Relaxed surfaces of CuTi2Cd (P4/nmm)

Miller indices refer to the conventional cell with roughly a = 3.0 Å, c = 14.9 Å. A slab's termination, or an adsorbate's site, needn't be the most stable one. Unless it was free, the lattice is the bulk crystal's, which may come from another functional.

A (001) slab (2 Cd, 2 Cu and 4 Ti atoms), relaxed in RPBE:
8
Lattice="3.1246 0 0 0 3.1246 0 0 0 26.7569" pbc="T T F"
Cd 2.343 2.343 7.394
Ti 0.781 0.781 9.456
Ti 2.343 2.343 11.235
Cu 0.781 0.781 12.716
Cu 2.343 2.343 14.041
Ti 0.781 0.781 15.522
Ti 2.343 2.343 17.301
Cd 0.781 0.781 19.363

A (001) slab with H added as an adsorbate (8 Cd, 8 Cu, 1 H and 16 Ti atoms), relaxed in RPBE with the first 24 atoms held:
33
Lattice="6.2493 0 0 0 6.2493 0 0 0 26.7569" pbc="T T F"
Cd 2.343 2.343 6.144
Cd 5.468 2.343 6.144
Cd 2.343 5.468 6.144
Cd 5.468 5.468 6.144
Ti 0.781 0.781 8.206
Ti 3.906 0.781 8.206
Ti 0.781 3.906 8.206
Ti 3.906 3.906 8.206
Ti 2.343 2.343 9.985
Ti 5.468 2.343 9.985
Ti 2.343 5.468 9.985
Ti 5.468 5.468 9.985
Cu 0.781 0.781 11.466
Cu 3.906 0.781 11.466
Cu 0.781 3.906 11.466
Cu 3.906 3.906 11.466
Cu 2.343 2.343 12.791
Cu 5.468 2.343 12.791
Cu 2.343 5.468 12.791
Cu 5.468 5.468 12.791
Ti 0.781 0.781 14.272
Ti 3.906 0.781 14.272
Ti 0.781 3.906 14.272
Ti 3.906 3.906 14.272
Ti 2.303 2.343 16.01
Ti 5.508 2.343 16.01
Ti 2.259 5.468 16.105
Ti 5.553 5.468 16.105
Cd 3.906 0.785 18.046
Cd 3.906 3.901 18.046
Cd 0.781 0.807 18.365
Cd 0.781 3.88 18.365
H 0.781 2.343 19.613

A (001) slab with H added as an adsorbate (8 Cd, 8 Cu, 1 H and 16 Ti atoms), relaxed in RPBE with the first 24 atoms held:
33
Lattice="6.2493 0 0 0 6.2493 0 0 0 26.7569" pbc="T T F"
Cd 2.343 2.343 6.144
Cd 5.468 2.343 6.144
Cd 2.343 5.468 6.144
Cd 5.468 5.468 6.144
Ti 0.781 0.781 8.206
Ti 3.906 0.781 8.206
Ti 0.781 3.906 8.206
Ti 3.906 3.906 8.206
Ti 2.343 2.343 9.985
Ti 5.468 2.343 9.985
Ti 2.343 5.468 9.985
Ti 5.468 5.468 9.985
Cu 0.781 0.781 11.466
Cu 3.906 0.781 11.466
Cu 0.781 3.906 11.466
Cu 3.906 3.906 11.466
Cu 2.343 2.343 12.791
Cu 5.468 2.343 12.791
Cu 2.343 5.468 12.791
Cu 5.468 5.468 12.791
Ti 0.781 0.781 14.272
Ti 3.906 0.781 14.272
Ti 0.781 3.906 14.272
Ti 3.906 3.906 14.272
Ti 2.29 2.29 16.063
Ti 5.521 2.29 16.063
Ti 2.29 5.521 16.063
Ti 5.521 5.521 16.062
Cd 3.906 3.906 18.035
Cd 3.906 0.781 18.144
Cd 0.781 3.906 18.144
Cd 0.781 0.781 18.52
H 0.777 0.777 20.272

A (001) slab with H added as an adsorbate (8 Cd, 8 Cu, 1 H and 16 Ti atoms), relaxed in RPBE with the first 24 atoms held:
33
Lattice="6.2493 0 0 0 6.2493 0 0 0 26.7569" pbc="T T F"
Cd 2.343 2.343 6.144
Cd 5.468 2.343 6.144
Cd 2.343 5.468 6.144
Cd 5.468 5.468 6.144
Ti 0.781 0.781 8.206
Ti 3.906 0.781 8.206
Ti 0.781 3.906 8.206
Ti 3.906 3.906 8.206
Ti 2.343 2.343 9.985
Ti 5.468 2.343 9.985
Ti 2.343 5.468 9.985
Ti 5.468 5.468 9.985
Cu 0.781 0.781 11.466
Cu 3.906 0.781 11.466
Cu 0.781 3.906 11.466
Cu 3.906 3.906 11.466
Cu 2.343 2.343 12.791
Cu 5.468 2.343 12.791
Cu 2.343 5.468 12.791
Cu 5.468 5.468 12.791
Ti 0.781 0.781 14.272
Ti 3.906 0.781 14.272
Ti 0.781 3.906 14.272
Ti 3.906 3.906 14.272
Ti 5.356 2.343 16.036
Ti 2.457 5.468 16.033
Ti 5.4 5.468 16.04
Ti 2.425 2.343 16.132
Cd 0.755 0.713 17.972
Cd 0.755 3.974 17.972
Cd 3.983 0.747 18.16
H 2.033 2.343 18.196
Cd 3.983 3.94 18.16

A (001) slab with CH3 added as an adsorbate (1 C, 8 Cd, 8 Cu, 3 H and 16 Ti atoms), relaxed in RPBE with the first 24 atoms held:
36
Lattice="6.2493 0 0 0 6.2493 0 0 0 26.7569" pbc="T T F"
Cd 2.343 2.343 6.144
Cd 5.468 2.343 6.144
Cd 2.343 5.468 6.144
Cd 5.468 5.468 6.144
Ti 0.781 0.781 8.206
Ti 3.906 0.781 8.206
Ti 0.781 3.906 8.206
Ti 3.906 3.906 8.206
Ti 2.343 2.343 9.985
Ti 5.468 2.343 9.985
Ti 2.343 5.468 9.985
Ti 5.468 5.468 9.985
Cu 0.781 0.781 11.466
Cu 3.906 0.781 11.466
Cu 0.781 3.906 11.466
Cu 3.906 3.906 11.466
Cu 2.343 2.343 12.791
Cu 5.468 2.343 12.791
Cu 2.343 5.468 12.791
Cu 5.468 5.468 12.791
Ti 0.781 0.781 14.272
Ti 3.906 0.781 14.272
Ti 0.781 3.906 14.272
Ti 3.906 3.906 14.272
Ti 2.285 2.286 16.06
Ti 5.527 2.284 16.061
Ti 2.285 5.527 16.062
Ti 5.528 5.529 16.063
Cd 3.905 3.906 18.011
Cd 3.906 0.782 18.115
Cd 0.779 3.908 18.114
Cd 0.781 0.783 18.595
C 0.823 0.822 20.835
H 6.049 0.78 21.229
H 1.304 1.745 21.181
H 1.389 6.209 21.211

A (001) slab with CH3 added as an adsorbate (1 C, 8 Cd, 8 Cu, 3 H and 16 Ti atoms), relaxed in RPBE with the first 24 atoms held:
36
Lattice="6.2493 0 0 0 6.2493 0 0 0 26.7569" pbc="T T F"
Cd 2.343 2.343 6.144
Cd 5.468 2.343 6.144
Cd 2.343 5.468 6.144
Cd 5.468 5.468 6.144
Ti 0.781 0.781 8.206
Ti 3.906 0.781 8.206
Ti 0.781 3.906 8.206
Ti 3.906 3.906 8.206
Ti 2.343 2.343 9.985
Ti 5.468 2.343 9.985
Ti 2.343 5.468 9.985
Ti 5.468 5.468 9.985
Cu 0.781 0.781 11.466
Cu 3.906 0.781 11.466
Cu 0.781 3.906 11.466
Cu 3.906 3.906 11.466
Cu 2.343 2.343 12.791
Cu 5.468 2.343 12.791
Cu 2.343 5.468 12.791
Cu 5.468 5.468 12.791
Ti 0.781 0.781 14.272
Ti 3.906 0.781 14.272
Ti 0.781 3.906 14.272
Ti 3.906 3.906 14.272
Ti 2.4 2.343 16.019
Ti 5.412 2.343 16.021
Ti 2.444 5.468 16.102
Ti 5.366 5.468 16.1
Cd 0.779 0.781 18.009
Cd 0.779 3.906 18.009
Cd 3.901 0.859 18.364
Cd 3.901 3.827 18.364
C 3.857 2.343 20.444
H 2.829 2.343 20.825
H 4.392 1.473 20.857
H 4.392 3.214 20.857

A (001) slab (8 Cd, 8 Cu and 16 Ti atoms), relaxed in RPBE with the first 24 atoms held:
32
Lattice="6.2493 0 0 0 6.2493 0 0 0 26.7569" pbc="T T F"
Cd 2.343 2.343 6.144
Cd 5.468 2.343 6.144
Cd 2.343 5.468 6.144
Cd 5.468 5.468 6.144
Ti 0.781 0.781 8.206
Ti 3.906 0.781 8.206
Ti 0.781 3.906 8.206
Ti 3.906 3.906 8.206
Ti 2.343 2.343 9.985
Ti 5.468 2.343 9.985
Ti 2.343 5.468 9.985
Ti 5.468 5.468 9.985
Cu 0.781 0.781 11.466
Cu 3.906 0.781 11.466
Cu 0.781 3.906 11.466
Cu 3.906 3.906 11.466
Cu 2.343 2.343 12.791
Cu 5.468 2.343 12.791
Cu 2.343 5.468 12.791
Cu 5.468 5.468 12.791
Ti 0.781 0.781 14.272
Ti 3.906 0.781 14.272
Ti 0.781 3.906 14.272
Ti 3.906 3.906 14.272
Ti 2.342 2.342 16.049
Ti 5.47 2.342 16.049
Ti 2.342 5.47 16.049
Ti 5.47 5.47 16.049
Cd 0.781 0.781 18.115
Cd 3.906 0.781 18.113
Cd 0.781 3.906 18.113
Cd 3.906 3.906 18.109
